Relaxed structures from a DFT study of interstitial H at the coincidence interface of Si-terminated CoSi2(111) with Ti(0001)

They can include metastable forms and reference structures, such as a clean host or a free molecule. Learned potentials proposed many of the starting structures, and made any amorphous part.

A periodic cell (Co35HSi70Ti48), relaxed in r2SCAN with the first 33 atoms held:
154
Lattice="9.3964 3.255 0 -7.5171 6.51 0 0 0 24.5495" pbc="T T T"
Ti -2.582 3.976 19.993
Ti -0.262 5.551 19.993
Ti -2.786 6.772 19.993
Ti 3.938 2.813 20.149
Ti 2.344 4.962 20.149
Ti 5.002 5.268 20.149
Ti 0.181 2.94 20.342
Ti -5.064 4.898 20.342
Ti -0.746 8.461 20.342
Ti 1.876 1.006 20.948
Ti 7.598 4.386 20.948
Ti 1.81 7.652 20.948
Si 1.96 3.298 22.224
Si 5.571 3.313 22.224
Si 3.753 6.433 22.224
Si 0.003 0.008 22.316
Si -1.723 3.297 22.284
Si -3.803 6.368 22.284
Si -0.104 6.634 22.284
Co 3.776 2.086 22.809
Co -1.877 5.433 22.825
Co 1.795 5.466 22.809
Co 5.712 5.491 22.809
Co 0.103 2.148 22.915
Co -5.711 5.361 22.915
Co -0.022 8.79 22.915
Si -3.765 4.341 23.73
Si 0.013 4.343 23.73
Si 3.761 4.348 23.66
Si -1.878 7.614 23.73
Si 1.922 1.044 23.759
Si 7.541 4.407 23.759
Si 1.82 7.592 23.759
Si 3.769 2.17 0.64
Si -1.875 5.437 0.642
Si 1.876 5.435 0.639
Si 5.649 5.444 0.641
Si 0.029 2.183 0.686
Si -5.643 5.413 0.687
Si -0.009 8.705 0.688
Co -3.751 4.348 1.44
Co 3.765 4.35 1.377
Co 0.007 4.358 1.436
Co -1.88 7.603 1.445
Co 1.904 1.089 1.452
Co 7.518 4.368 1.451
Co 1.869 7.587 1.455
Si 0.005 0.006 2.212
Si -1.871 3.278 2.202
Si 1.892 3.269 2.205
Si 5.636 3.27 2.216
Si -3.745 6.511 2.22
Si -0.008 6.515 2.219
Si 3.764 6.511 2.217
Si 1.887 1.094 3.748
Si -3.753 4.351 3.743
Si 0.017 4.356 3.736
Si 3.768 4.353 3.715
Si 7.525 4.355 3.746
Si -1.877 7.62 3.75
Si 1.888 7.6 3.753
Co 0.003 0.007 4.505
Co -1.863 3.271 4.488
Co 1.896 3.267 4.506
Co 5.645 3.285 4.527
Co -3.758 6.519 4.517
Co 0.003 6.523 4.515
Co 3.772 6.512 4.527
Si 0.017 2.173 5.264
Si 3.768 2.182 5.28
Si -5.637 5.434 5.279
Si -1.878 5.446 5.272
Si 1.883 5.431 5.28
Si 5.656 5.448 5.3
Si 0.005 8.687 5.279
Si -1.812 3.305 6.734
Si -0.007 0.005 6.796
Si 1.889 3.256 6.807
Si 5.653 3.284 6.824
Si -3.762 6.529 6.808
Si 0 6.502 6.81
Si 3.768 6.521 6.826
Co 0.001 2.173 7.571
Co 3.782 2.18 7.593
Co -5.659 5.449 7.582
Co -1.89 5.438 7.585
Co 1.876 5.422 7.591
Co -0.001 8.659 7.581
Co 5.717 5.497 7.655
Si 3.774 4.358 8.306
Si 1.877 1.105 8.369
Si -0.022 4.333 8.381
Si 7.569 4.262 8.382
Si -3.808 4.46 8.413
Si -1.866 7.59 8.395
Si 1.88 7.593 8.375
H -2.637 2.833 8.471
Si -0.04 2.143 9.835
Si 1.833 5.406 9.847
Si -5.684 5.462 9.85
Si 0.009 8.652 9.845
Si 3.766 2.151 9.851
Si -1.903 5.424 9.857
Si 5.576 5.437 9.94
Co 3.718 4.329 10.606
Co 1.828 1.107 10.715
Co -0.113 4.261 10.748
Co 7.481 4.291 10.716
Co 1.888 7.6 10.719
Co -3.818 4.444 10.769
Co -1.802 7.554 10.764
Si 1.89 3.285 11.325
Si 5.551 3.265 11.341
Si -2.109 3.199 11.402
Si 9.373 3.253 11.44
Si 0.127 6.348 11.397
Si 3.726 6.45 11.355
Si -3.729 6.716 11.411
Ti -0.142 2.343 12.598
Ti -5.455 5.443 12.612
Ti -0.122 8.48 12.587
Ti -1.899 5.424 12.735
Ti 3.74 4.342 13.231
Ti 2.27 1.61 13.358
Ti 4.897 1.754 13.434
Ti 6.839 4.429 13.365
Ti 0.924 4.624 13.408
Ti 5.401 6.637 13.423
Ti 2.092 6.986 13.384
Ti 9.356 3.248 14.123
Ti -1.872 3.81 15.182
Ti -3.283 6.216 15.193
Ti -0.485 6.24 15.182
Ti 6.565 2.319 15.429
Ti 0.597 2.924 15.431
Ti 4.1 7.783 15.442
Ti 3.279 2.825 15.556
Ti 5.3 4.702 15.558
Ti 2.651 5.517 15.555
Ti 1.612 0.625 16.036
Ti 8.056 4.342 16.067
Ti 1.614 8.101 16.093
Ti -3.725 3.326 17.462
Ti 0.86 4.872 17.465
Ti -2.781 8.073 17.454
Ti -1.88 5.423 17.634
Ti 3.752 4.344 17.908
Ti -1.06 2.73 17.985
Ti -4.631 6.055 17.973
Ti 0.036 7.489 17.975
Ti 1.906 2.225 18.197
Ti 6.506 3.789 18.19
Ti 2.855 6.999 18.198
Ti -0.001 0.008 18.875

A slab (Co35HSi70Ti48, net moment 15.7 μB), relaxed in r2SCAN with the first 33 atoms held:
154
Lattice="9.3964 3.255 0 -7.5171 6.51 0 0 0 35.7" pbc="T T F"
Ti -2.58 3.977 13.349
Ti -0.26 5.552 13.349
Ti -2.784 6.773 13.349
Ti 3.94 2.814 13.506
Ti 2.346 4.963 13.506
Ti 5.004 5.27 13.506
Ti 0.183 2.941 13.698
Ti -5.062 4.899 13.698
Ti -0.744 8.462 13.698
Ti 1.878 1.007 14.305
Ti 7.6 4.387 14.305
Ti 1.812 7.653 14.305
Si -1.721 3.299 15.64
Si 1.962 3.299 15.58
Si 5.573 3.314 15.58
Si -3.801 6.369 15.64
Si 3.755 6.434 15.58
Si -0.102 6.635 15.64
Si 0.005 0.009 15.672
Co 3.778 2.088 16.165
Co -1.875 5.434 16.181
Co 1.797 5.467 16.165
Co 5.714 5.493 16.165
Co 0.105 2.149 16.272
Co -5.709 5.362 16.272
Co -0.02 8.791 16.272
Si 3.763 4.349 17.016
Si 1.924 1.046 17.115
Si -3.763 4.343 17.086
Si 0.015 4.344 17.086
Si 7.544 4.408 17.115
Si -1.876 7.615 17.086
Si 1.822 7.593 17.115
H 2.214 3.729 5.395
Ti 4.787 1.672 6.518
Ti -3.797 3.288 6.508
Ti 3.757 4.352 6.455
Ti 0.984 4.836 6.456
Ti 1.921 2.158 6.564
Ti -0.941 2.654 6.603
Ti 6.654 3.841 6.649
Ti -1.843 5.428 6.551
Ti -4.706 6.038 6.587
Ti 2.783 7.12 6.634
Ti 0.09 7.621 6.615
Ti 0.022 0.024 6.845
Ti 3.443 2.748 8.731
Ti 0.652 3.279 8.735
Ti -2.19 3.781 8.733
Ti 5.343 4.865 8.748
Ti 2.553 5.466 8.732
Ti -0.249 5.973 8.735
Ti -3.111 6.549 8.732
Ti -4.983 4.368 8.763
Ti -1.222 8.69 8.79
Ti 1.587 0.619 8.995
Ti 8.139 4.318 9.052
Ti 1.641 8.161 9.053
Ti 4.792 1.748 11.086
Ti 3.764 4.351 11.092
Ti 1.001 4.757 11.073
Ti -1.873 5.436 11.132
Ti 5.505 6.548 11.083
Ti -0.963 2.751 11.269
Ti -4.659 5.999 11.266
Ti 0.007 7.569 11.272
Ti 1.923 2.112 11.472
Ti 6.623 3.878 11.486
Ti 2.748 7.055 11.485
Ti 0.002 0.009 12.131
Si 3.77 2.167 18.545
Si -1.874 5.434 18.546
Si 1.871 5.435 18.545
Si 5.65 5.446 18.545
Si 0.029 2.181 18.59
Si -5.643 5.413 18.59
Si -0.009 8.709 18.59
Co -3.749 4.348 19.35
Co 3.763 4.349 19.28
Co 1.906 1.086 19.363
Co 0.002 4.353 19.35
Co 7.517 4.371 19.363
Co -1.877 7.6 19.35
Co 1.867 7.588 19.363
Si 0.005 0.008 20.119
Si -1.873 3.276 20.13
Si 1.891 3.266 20.111
Si 5.636 3.268 20.111
Si -3.743 6.51 20.13
Si -0.007 6.512 20.13
Si 3.763 6.51 20.111
Si 3.763 4.349 21.619
Si 1.886 1.092 21.662
Si -3.753 4.346 21.656
Si 0.007 4.352 21.657
Si 7.522 4.353 21.662
Si -1.878 7.605 21.657
Si 1.88 7.603 21.662
Co 0.004 0.008 22.416
Co -1.871 3.265 22.427
Co 1.89 3.265 22.409
Co 5.637 3.267 22.409
Co -3.756 6.514 22.427
Co 0.001 6.521 22.428
Co 3.762 6.512 22.409
Si 0.009 2.178 23.174
Si 3.763 2.177 23.172
Si -5.637 5.427 23.174
Si -1.876 5.432 23.181
Si 1.882 5.43 23.172
Si 5.64 5.433 23.172
Si 0 8.692 23.175
Si 0.003 0.005 24.721
Si -1.876 3.262 24.729
Si 1.883 3.261 24.718
Si 5.639 3.261 24.718
Si -3.756 6.514 24.728
Si 0 6.516 24.728
Si 3.761 6.514 24.718
Co 0.005 2.176 25.476
Co 3.761 2.175 25.474
Co -5.636 5.427 25.476
Co -1.878 5.43 25.483
Co 1.881 5.429 25.474
Co 5.64 5.43 25.474
Co 0.001 8.686 25.477
Si 1.883 1.087 26.261
Si -3.757 4.342 26.264
Si 0.004 4.343 26.264
Si 3.762 4.343 26.259
Si 7.521 4.344 26.262
Si -1.876 7.599 26.264
Si 1.881 7.598 26.262
Si 0.002 2.174 27.779
Si 3.76 2.174 27.777
Si -5.638 5.428 27.779
Si -1.878 5.429 27.783
Si 1.88 5.43 27.778
Si 5.639 5.429 27.778
Si 0.001 8.685 27.779
Co 1.882 1.086 28.548
Co 3.76 4.343 28.545
Co 7.519 4.343 28.549
Co 1.88 7.597 28.549
Co -3.757 4.341 28.551
Co 0.003 4.342 28.551
Co -1.878 7.598 28.551
Si 0.002 0.003 29.204
Si -1.877 3.258 29.205
Si 1.882 3.256 29.202
Si 5.639 3.259 29.203
Si -3.757 6.512 29.205
Si 0.001 6.513 29.205
Si 3.759 6.512 29.203

A slab (Co35HSi70Ti48, net moment 15.7 μB), relaxed in r2SCAN with the first 33 atoms held:
154
Lattice="9.3964 3.255 0 -7.5171 6.51 0 0 0 35.7" pbc="T T F"
Ti -2.58 3.977 13.349
Ti -0.26 5.552 13.349
Ti -2.784 6.773 13.349
Ti 3.94 2.814 13.506
Ti 2.346 4.963 13.506
Ti 5.004 5.27 13.506
Ti 0.183 2.941 13.698
Ti -5.062 4.899 13.698
Ti -0.744 8.462 13.698
Ti 1.878 1.007 14.305
Ti 7.6 4.387 14.305
Ti 1.812 7.653 14.305
Si -1.721 3.299 15.64
Si 1.962 3.299 15.58
Si 5.573 3.314 15.58
Si -3.801 6.369 15.64
Si 3.755 6.434 15.58
Si -0.102 6.635 15.64
Si 0.005 0.009 15.672
Co 3.778 2.088 16.165
Co -1.875 5.434 16.181
Co 1.797 5.467 16.165
Co 5.714 5.493 16.165
Co 0.105 2.149 16.272
Co -5.709 5.362 16.272
Co -0.02 8.791 16.272
Si 3.763 4.349 17.016
Si 1.924 1.046 17.115
Si -3.763 4.343 17.086
Si 0.015 4.344 17.086
Si 7.544 4.408 17.115
Si -1.876 7.615 17.086
Si 1.822 7.593 17.115
H 3.403 2.68 5.429
Ti 4.715 1.69 6.493
Ti 3.747 4.279 6.507
Ti 0.924 4.837 6.509
Ti -1.878 5.439 6.525
Ti 5.579 6.515 6.504
Ti 1.945 2.108 6.615
Ti -0.934 2.639 6.592
Ti 6.659 3.829 6.631
Ti -4.75 5.983 6.61
Ti 2.778 7.07 6.607
Ti 0.061 7.602 6.581
Ti 0.009 0.006 6.825
Ti -2.2 3.774 8.706
Ti 5.341 4.843 8.749
Ti 2.532 5.442 8.745
Ti -0.294 5.964 8.733
Ti -3.139 6.53 8.723
Ti 3.407 2.702 8.829
Ti 0.64 3.247 8.76
Ti 4.388 7.574 8.771
Ti -1.248 8.667 8.754
Ti 1.544 0.573 9.036
Ti 8.131 4.299 9.039
Ti 1.607 8.118 8.989
Ti 4.814 1.731 11.085
Ti 3.769 4.365 11.102
Ti 1.004 4.748 11.084
Ti -1.873 5.428 11.128
Ti 5.518 6.54 11.08
Ti -0.965 2.746 11.261
Ti -4.644 6.004 11.269
Ti 0.017 7.563 11.267
Ti 1.913 2.107 11.477
Ti 6.616 3.871 11.482
Ti 2.753 7.061 11.469
Ti 0.01 0.01 12.127
Si 3.77 2.167 18.545
Si -1.874 5.434 18.546
Si 1.871 5.435 18.545
Si 5.65 5.446 18.545
Si 0.029 2.181 18.59
Si -5.643 5.413 18.59
Si -0.009 8.709 18.59
Co -3.749 4.348 19.35
Co 3.763 4.349 19.28
Co 1.906 1.087 19.363
Co 0.003 4.353 19.35
Co 7.517 4.372 19.363
Co -1.877 7.6 19.35
Co 1.867 7.588 19.363
Si 0.005 0.008 20.119
Si -1.873 3.276 20.13
Si 1.891 3.267 20.111
Si 5.636 3.268 20.111
Si -3.743 6.51 20.13
Si -0.007 6.513 20.13
Si 3.763 6.51 20.111
Si 3.764 4.35 21.619
Si 1.886 1.092 21.662
Si -3.753 4.346 21.656
Si 0.007 4.352 21.657
Si 7.522 4.354 21.662
Si -1.878 7.605 21.657
Si 1.88 7.603 21.662
Co 0.004 0.009 22.416
Co -1.871 3.265 22.428
Co 1.89 3.265 22.409
Co 5.637 3.267 22.409
Co -3.756 6.514 22.427
Co 0.001 6.521 22.428
Co 3.762 6.512 22.409
Si 0.009 2.178 23.174
Si 3.763 2.177 23.172
Si -5.637 5.427 23.174
Si -1.876 5.433 23.181
Si 1.882 5.431 23.172
Si 5.64 5.433 23.172
Si 0 8.692 23.175
Si 0.003 0.006 24.721
Si -1.876 3.262 24.729
Si 1.883 3.261 24.718
Si 5.64 3.261 24.718
Si -3.756 6.514 24.728
Si 0.001 6.516 24.728
Si 3.761 6.514 24.718
Co 0.005 2.176 25.476
Co 3.761 2.175 25.474
Co -5.636 5.427 25.476
Co -1.878 5.43 25.483
Co 1.881 5.429 25.474
Co 5.64 5.43 25.474
Co 0.001 8.687 25.477
Si 1.883 1.087 26.261
Si -3.756 4.342 26.264
Si 0.004 4.343 26.264
Si 3.762 4.343 26.259
Si 7.521 4.344 26.261
Si -1.876 7.6 26.264
Si 1.881 7.598 26.262
Si 0.002 2.174 27.779
Si 3.76 2.174 27.777
Si -5.637 5.428 27.779
Si -1.878 5.429 27.783
Si 1.88 5.43 27.778
Si 5.639 5.429 27.778
Si 0.001 8.685 27.779
Co 1.882 1.087 28.548
Co 3.76 4.343 28.545
Co 7.519 4.344 28.549
Co 1.88 7.598 28.55
Co -3.757 4.342 28.551
Co 0.003 4.343 28.551
Co -1.878 7.599 28.551
Si 0.002 0.003 29.204
Si -1.877 3.258 29.205
Si 1.882 3.257 29.202
Si 5.639 3.259 29.202
Si -3.757 6.512 29.204
Si 0.001 6.513 29.205
Si 3.76 6.512 29.203

A slab (Co35HSi70Ti48, net moment 15.7 μB), relaxed in r2SCAN with the first 33 atoms held:
154
Lattice="9.3964 3.255 0 -7.5171 6.51 0 0 0 35.7" pbc="T T F"
Ti -2.58 3.977 13.349
Ti -0.26 5.552 13.349
Ti -2.784 6.773 13.349
Ti 3.94 2.814 13.506
Ti 2.346 4.963 13.506
Ti 5.004 5.27 13.506
Ti 0.183 2.941 13.698
Ti -5.062 4.899 13.698
Ti -0.744 8.462 13.698
Ti 1.878 1.007 14.305
Ti 7.6 4.387 14.305
Ti 1.812 7.653 14.305
Si -1.721 3.299 15.64
Si 1.962 3.299 15.58
Si 5.573 3.314 15.58
Si -3.801 6.369 15.64
Si 3.755 6.434 15.58
Si -0.102 6.635 15.64
Si 0.005 0.009 15.672
Co 3.778 2.088 16.165
Co -1.875 5.434 16.181
Co 1.797 5.467 16.165
Co 5.714 5.493 16.165
Co 0.105 2.149 16.272
Co -5.709 5.362 16.272
Co -0.02 8.791 16.272
Si 3.763 4.349 17.016
Si 1.924 1.046 17.115
Si -3.763 4.343 17.086
Si 0.015 4.344 17.086
Si 7.544 4.408 17.115
Si -1.876 7.615 17.086
Si 1.822 7.593 17.115
H 6.881 5.43 5.414
Ti 4.741 1.683 6.519
Ti -0.98 2.686 6.534
Ti 3.746 4.357 6.522
Ti 0.945 4.844 6.515
Ti -1.881 5.458 6.543
Ti 5.611 6.531 6.459
Ti 1.864 2.114 6.642
Ti 6.628 3.868 6.576
Ti -4.739 6.019 6.607
Ti 2.764 7.103 6.64
Ti 0.06 7.643 6.608
Ti 0.002 0.016 6.836
Ti -2.211 3.796 8.717
Ti 5.335 4.87 8.743
Ti -0.289 5.99 8.732
Ti -3.142 6.559 8.742
Ti 6.263 2.202 8.765
Ti 3.401 2.738 8.761
Ti 0.609 3.272 8.758
Ti -4.995 4.34 8.759
Ti 2.519 5.469 8.767
Ti 1.548 0.59 9.039
Ti 8.116 4.334 8.993
Ti 1.614 8.154 9.04
Ti 4.795 1.751 11.085
Ti 3.766 4.353 11.104
Ti 0.989 4.757 11.083
Ti -1.874 5.433 11.132
Ti 5.504 6.547 11.079
Ti -0.971 2.744 11.255
Ti -4.659 5.996 11.271
Ti 0.001 7.561 11.268
Ti 1.924 2.116 11.481
Ti 6.623 3.876 11.468
Ti 2.745 7.063 11.484
Ti 0.006 0.009 12.124
Si 3.77 2.168 18.545
Si -1.874 5.434 18.546
Si 1.871 5.435 18.545
Si 5.65 5.446 18.545
Si 0.029 2.181 18.59
Si -5.643 5.413 18.59
Si -0.008 8.709 18.59
Co -3.749 4.348 19.35
Co 3.763 4.349 19.28
Co 1.906 1.087 19.363
Co 0.003 4.353 19.35
Co 7.517 4.372 19.363
Co -1.877 7.6 19.35
Co 1.867 7.588 19.363
Si 0.005 0.008 20.119
Si -1.873 3.276 20.13
Si 1.891 3.267 20.111
Si 5.636 3.268 20.111
Si -3.742 6.51 20.13
Si -0.007 6.513 20.13
Si 3.763 6.511 20.111
Si 3.764 4.35 21.619
Si 1.887 1.092 21.662
Si -3.753 4.347 21.656
Si 0.007 4.352 21.657
Si 7.522 4.354 21.662
Si -1.878 7.605 21.657
Si 1.88 7.603 21.662
Co 0.004 0.009 22.416
Co -1.871 3.265 22.427
Co 1.89 3.265 22.409
Co 5.638 3.267 22.409
Co -3.755 6.514 22.427
Co 0.001 6.521 22.428
Co 3.762 6.512 22.409
Si 0.01 2.178 23.174
Si 3.764 2.177 23.172
Si -5.637 5.427 23.174
Si -1.876 5.433 23.181
Si 1.883 5.431 23.172
Si 5.64 5.433 23.172
Si 0 8.692 23.175
Si 0.003 0.006 24.721
Si -1.876 3.262 24.728
Si 1.883 3.262 24.718
Si 5.64 3.261 24.718
Si -3.756 6.514 24.728
Si 0.001 6.516 24.728
Si 3.761 6.514 24.718
Co 0.005 2.176 25.476
Co 3.762 2.175 25.474
Co -5.636 5.427 25.476
Co -1.877 5.43 25.483
Co 1.881 5.43 25.474
Co 5.64 5.43 25.474
Co 0.001 8.687 25.477
Si 1.883 1.087 26.261
Si -3.756 4.342 26.264
Si 0.004 4.343 26.264
Si 3.762 4.343 26.259
Si 7.522 4.344 26.261
Si -1.876 7.6 26.264
Si 1.882 7.598 26.262
Si 0.002 2.174 27.779
Si 3.76 2.174 27.777
Si -5.637 5.428 27.779
Si -1.878 5.429 27.783
Si 1.88 5.43 27.778
Si 5.64 5.429 27.778
Si 0.002 8.685 27.779
Co 1.882 1.087 28.548
Co 3.761 4.343 28.545
Co 7.52 4.344 28.549
Co 1.88 7.598 28.549
Co -3.757 4.342 28.551
Co 0.003 4.343 28.551
Co -1.878 7.599 28.551
Si 0.002 0.003 29.204
Si -1.877 3.258 29.205
Si 1.882 3.257 29.202
Si 5.64 3.259 29.202
Si -3.757 6.512 29.204
Si 0.001 6.513 29.205
Si 3.76 6.513 29.203

A slab (Co35HSi70Ti48, net moment 16.5 μB), relaxed in r2SCAN with the first 33 atoms held:
154
Lattice="9.3964 3.255 0 -7.5171 6.51 0 0 0 35.7" pbc="T T F"
Ti -2.58 3.977 13.349
Ti -0.26 5.552 13.349
Ti -2.784 6.773 13.349
Ti 3.94 2.814 13.506
Ti 2.346 4.963 13.506
Ti 5.004 5.27 13.506
Ti 0.183 2.941 13.698
Ti -5.062 4.899 13.698
Ti -0.744 8.462 13.698
Ti 1.878 1.007 14.305
Ti 7.6 4.387 14.305
Ti 1.812 7.653 14.305
Si -1.721 3.299 15.64
Si 1.962 3.299 15.58
Si 5.573 3.314 15.58
Si -3.801 6.369 15.64
Si 3.755 6.434 15.58
Si -0.102 6.635 15.64
Si 0.005 0.009 15.672
Co 3.778 2.088 16.165
Co -1.875 5.434 16.181
Co 1.797 5.467 16.165
Co 5.714 5.493 16.165
Co 0.105 2.149 16.272
Co -5.709 5.362 16.272
Co -0.02 8.791 16.272
Si 3.763 4.349 17.016
Si 1.924 1.046 17.115
Si -3.763 4.343 17.086
Si 0.015 4.344 17.086
Si 7.544 4.408 17.115
Si -1.876 7.615 17.086
Si 1.822 7.593 17.115
Ti 4.74 1.657 6.498
Ti 3.758 4.334 6.508
Ti 0.945 4.822 6.5
Ti -1.884 5.421 6.533
Ti 5.582 6.529 6.503
Ti 1.874 2.095 6.631
Ti -0.96 2.652 6.593
Ti 6.639 3.828 6.627
Ti -4.747 6.008 6.592
Ti 2.758 7.085 6.623
Ti 0.057 7.605 6.584
Ti 9.394 3.253 6.835
Ti -2.213 3.775 8.729
Ti -0.29 5.96 8.723
Ti -3.147 6.533 8.726
Ti 3.41 2.714 8.753
Ti 0.624 3.257 8.766
Ti 5.334 4.847 8.752
Ti 2.525 5.446 8.75
Ti 4.384 7.591 8.764
Ti -1.259 8.673 8.757
Ti 1.544 0.576 9.034
Ti 8.117 4.305 9.03
Ti 1.6 8.128 9.019
Ti 4.793 1.74 11.081
Ti 3.761 4.345 11.101
Ti 0.989 4.757 11.082
Ti -1.877 5.431 11.13
Ti 5.5 6.54 11.082
Ti -0.973 2.74 11.267
Ti -4.657 5.992 11.266
Ti 0.001 7.558 11.266
Ti 1.92 2.11 11.479
Ti 6.619 3.869 11.48
Ti 2.745 7.062 11.479
Ti 0.003 0.009 12.13
Si 3.769 2.167 18.546
Si -1.873 5.434 18.547
Si 1.872 5.435 18.545
Si 5.651 5.446 18.545
Si 0.029 2.181 18.59
Si -5.643 5.413 18.59
Si -0.008 8.71 18.591
Co -3.747 4.349 19.349
Co 3.764 4.348 19.279
Co 0.004 4.353 19.349
Co 1.906 1.086 19.363
Co 7.517 4.372 19.364
Co -1.878 7.601 19.35
Co 1.867 7.589 19.362
Si 0.004 0.008 20.119
Si -1.872 3.277 20.13
Si 1.892 3.266 20.11
Si 5.636 3.268 20.11
Si -3.742 6.51 20.129
Si -0.007 6.513 20.126
Si 3.764 6.51 20.107
Si 3.765 4.349 21.619
Si 1.886 1.091 21.663
Si -3.751 4.347 21.656
Si 0.009 4.351 21.657
Si 7.522 4.355 21.663
Si -1.877 7.605 21.66
Si 1.881 7.604 21.662
Co 0.002 0.008 22.416
Co -1.868 3.267 22.427
Co 1.892 3.263 22.408
Co 5.638 3.267 22.409
Co -3.755 6.514 22.425
Co 0.003 6.521 22.422
Co 3.763 6.513 22.402
Si 0.01 2.177 23.176
Si 3.764 2.176 23.179
Si -5.637 5.426 23.174
Si -1.875 5.434 23.187
Si 1.884 5.43 23.166
Si 5.642 5.434 23.171
Si 0 8.691 23.183
Si -1.873 3.272 24.729
Si 1.889 3.254 24.718
Si 5.641 3.264 24.718
Si 9.392 3.257 24.722
Si -3.757 6.514 24.727
Si 0.004 6.515 24.721
Si 3.764 6.514 24.71
Co 0.004 2.175 25.475
Co 3.77 2.171 25.483
Co -5.639 5.426 25.471
Co -1.875 5.443 25.49
Co 1.886 5.425 25.462
Co 5.644 5.435 25.472
Co -0.008 8.681 25.487
Si 1.884 1.085 26.262
Si -3.755 4.348 26.265
Si 0.007 4.344 26.262
Si 3.769 4.342 26.256
Si 7.522 4.345 26.266
Si -1.879 7.602 26.301
Si 1.88 7.594 26.259
Si -0.001 2.178 27.777
Si 3.774 2.168 27.789
Si -5.646 5.425 27.77
Si -1.874 5.433 27.78
Si 1.899 5.42 27.752
Si 5.641 5.44 27.772
Si 0.003 8.68 27.779
Co 1.88 1.092 28.549
Co 3.761 4.345 28.544
Co 1.873 7.589 28.55
Co 7.52 4.334 28.558
Co -3.749 4.35 28.556
Co 0.003 4.354 28.551
Co -1.878 7.599 28.657
Si -1.873 3.254 29.203
Si 1.877 3.262 29.203
Si 5.632 3.303 29.198
Si -7.508 6.508 29.202
Si -3.801 6.5 29.198
Si 0.04 6.491 29.213
Si 3.763 6.518 29.21
H -1.254 7.238 30.073

A slab (Co35HSi70Ti48, net moment 16.5 μB), relaxed in r2SCAN with the first 33 atoms held:
154
Lattice="9.3964 3.255 0 -7.5171 6.51 0 0 0 35.7" pbc="T T F"
Ti -2.58 3.977 13.349
Ti -0.26 5.552 13.349
Ti -2.784 6.773 13.349
Ti 3.94 2.814 13.506
Ti 2.346 4.963 13.506
Ti 5.004 5.27 13.506
Ti 0.183 2.941 13.698
Ti -5.062 4.899 13.698
Ti -0.744 8.462 13.698
Ti 1.878 1.007 14.305
Ti 7.6 4.387 14.305
Ti 1.812 7.653 14.305
Si -1.721 3.299 15.64
Si 1.962 3.299 15.58
Si 5.573 3.314 15.58
Si -3.801 6.369 15.64
Si 3.755 6.434 15.58
Si -0.102 6.635 15.64
Si 0.005 0.009 15.672
Co 3.778 2.088 16.165
Co -1.875 5.434 16.181
Co 1.797 5.467 16.165
Co 5.714 5.493 16.165
Co 0.105 2.149 16.272
Co -5.709 5.362 16.272
Co -0.02 8.791 16.272
Si 3.763 4.349 17.016
Si 1.924 1.046 17.115
Si -3.763 4.343 17.086
Si 0.015 4.344 17.086
Si 7.544 4.408 17.115
Si -1.876 7.615 17.086
Si 1.822 7.593 17.115
Ti 4.721 1.685 6.484
Ti 3.755 4.353 6.505
Ti 0.97 4.821 6.474
Ti -1.888 5.389 6.518
Ti 5.583 6.538 6.498
Ti 1.876 2.104 6.625
Ti -0.957 2.657 6.59
Ti 6.634 3.854 6.628
Ti -4.764 6.011 6.585
Ti 2.753 7.094 6.63
Ti 0.086 7.634 6.579
Ti -0.003 0.01 6.839
H -1.554 7.072 7.626
Ti -2.215 3.762 8.738
Ti -0.253 5.945 8.71
Ti -3.186 6.527 8.729
Ti 6.26 2.198 8.778
Ti 3.399 2.737 8.756
Ti 0.621 3.275 8.757
Ti -5.01 4.344 8.766
Ti 5.328 4.857 8.757
Ti 2.518 5.459 8.757
Ti 1.546 0.589 9.041
Ti 8.119 4.309 9.039
Ti 1.623 8.153 9.057
Ti 4.778 1.742 11.078
Ti 3.76 4.347 11.104
Ti 0.986 4.762 11.078
Ti -1.874 5.437 11.125
Ti 5.501 6.544 11.085
Ti -0.97 2.741 11.269
Ti -4.662 5.99 11.262
Ti -0.003 7.564 11.262
Ti 1.917 2.114 11.483
Ti 6.617 3.868 11.475
Ti 2.747 7.066 11.486
Ti 0.001 0.008 12.129
Si 3.77 2.167 18.545
Si -1.874 5.434 18.546
Si 1.871 5.435 18.545
Si 5.65 5.446 18.545
Si 0.029 2.181 18.59
Si -5.643 5.413 18.59
Si -0.009 8.709 18.59
Co -3.749 4.348 19.35
Co 3.763 4.349 19.28
Co 1.906 1.086 19.363
Co 0.003 4.353 19.35
Co 7.517 4.372 19.363
Co -1.877 7.6 19.35
Co 1.867 7.588 19.363
Si 0.005 0.008 20.119
Si -1.873 3.276 20.13
Si 1.891 3.267 20.111
Si 5.636 3.268 20.111
Si -3.743 6.51 20.13
Si -0.007 6.512 20.13
Si 3.763 6.51 20.111
Si 3.764 4.349 21.619
Si 1.886 1.092 21.662
Si -3.753 4.346 21.656
Si 0.007 4.352 21.656
Si 7.522 4.353 21.662
Si -1.878 7.605 21.657
Si 1.88 7.603 21.662
Co 0.004 0.009 22.416
Co -1.871 3.265 22.427
Co 1.89 3.265 22.409
Co 5.638 3.267 22.409
Co -3.756 6.514 22.427
Co 0.001 6.521 22.427
Co 3.762 6.512 22.409
Si 0.01 2.178 23.174
Si 3.763 2.177 23.172
Si -5.637 5.427 23.174
Si -1.876 5.432 23.181
Si 1.882 5.431 23.172
Si 5.64 5.433 23.172
Si 0 8.692 23.175
Si 0.003 0.005 24.721
Si -1.876 3.262 24.729
Si 1.883 3.261 24.718
Si 5.64 3.261 24.718
Si -3.756 6.514 24.728
Si 0.001 6.516 24.728
Si 3.761 6.514 24.718
Co 0.005 2.176 25.476
Co 3.761 2.175 25.474
Co -5.636 5.427 25.476
Co -1.878 5.43 25.483
Co 1.881 5.429 25.474
Co 5.64 5.43 25.474
Co 0.001 8.687 25.477
Si 1.883 1.087 26.261
Si -3.756 4.342 26.264
Si 0.004 4.343 26.264
Si 3.762 4.343 26.259
Si 7.521 4.344 26.261
Si -1.876 7.6 26.264
Si 1.881 7.598 26.262
Si 0.002 2.174 27.779
Si 3.76 2.174 27.777
Si -5.637 5.428 27.779
Si -1.878 5.429 27.783
Si 1.88 5.43 27.778
Si 5.639 5.429 27.778
Si 0.001 8.685 27.779
Co 1.882 1.086 28.548
Co 3.76 4.343 28.545
Co 7.519 4.343 28.549
Co 1.88 7.597 28.549
Co -3.757 4.341 28.551
Co 0.003 4.342 28.551
Co -1.878 7.598 28.551
Si 0.002 0.003 29.204
Si -1.877 3.258 29.205
Si 1.882 3.257 29.202
Si 5.64 3.259 29.202
Si -3.757 6.512 29.204
Si 0.001 6.513 29.205
Si 3.76 6.512 29.203
